Tetragonal Cu2GePBi from first principles

Cu2GePBi was derived from Cu2PbPAs (P4mm; itself a randomly generated crystal) by replacing Pb by Ge, then replacing As by Bi.

VASP relaxed the cell in PBE, with PBE PAW potentials (P, Cu, Ge_d, Bi_d), a 500 eV cutoff, Gaussian smearing of 0.1 eV. A copy was also relaxed with the machine-learned potential PET-MAD-S 1.6.

Computing times, on virtual CPUs of a shared server
Method | k-points | One run
PBE (VASP) | 10×10×6 | not given
rSCAN (GPAW) | 10×10×6 | 2.4 min on 4 CPUs
PET-MAD-S 1.6 | n/a | under 1 s on 1 CPU
One run is the wall time to compute the 5-atom cell from scratch, at fixed geometry with those k-points, plus any analysis of its bands, orbitals and charges, which differs between methods.

The density of states is a broadened average over interpolated bands, and can be 20% or more from the value at the Fermi level itself. The formation energy's elemental references include orthorhombic P.

The crystal is tetragonal (P4mm). Its primitive cell in fractional coordinates:
a, b, c = 3.602, 3.602, 7.995 Å; α, β, γ = 90°, 90°, 90°
P 0 0 0.8191
Cu 0.5 0 0.6156
Cu 0 0.5 0.6156
Bi 0.5 0.5 0.3387
Ge 0.5 0.5 0.9111

Formation energy (eV/atom): PBE gives 0.128, PET-MAD-S 1.6 gives 0.178
Volume per atom (Å³): PBE gives 20.74, PET-MAD-S 1.6 gives 19.92
Density of states at E_F (states/eV per atom): PBE gives 0.34

It has no band gap in PBE.

At 0 K, PET-MAD-S 1.6 finds it unstable, with imaginary vibration at the zone centre (down to 27i cm⁻¹). In PBE it is unstable against its elements.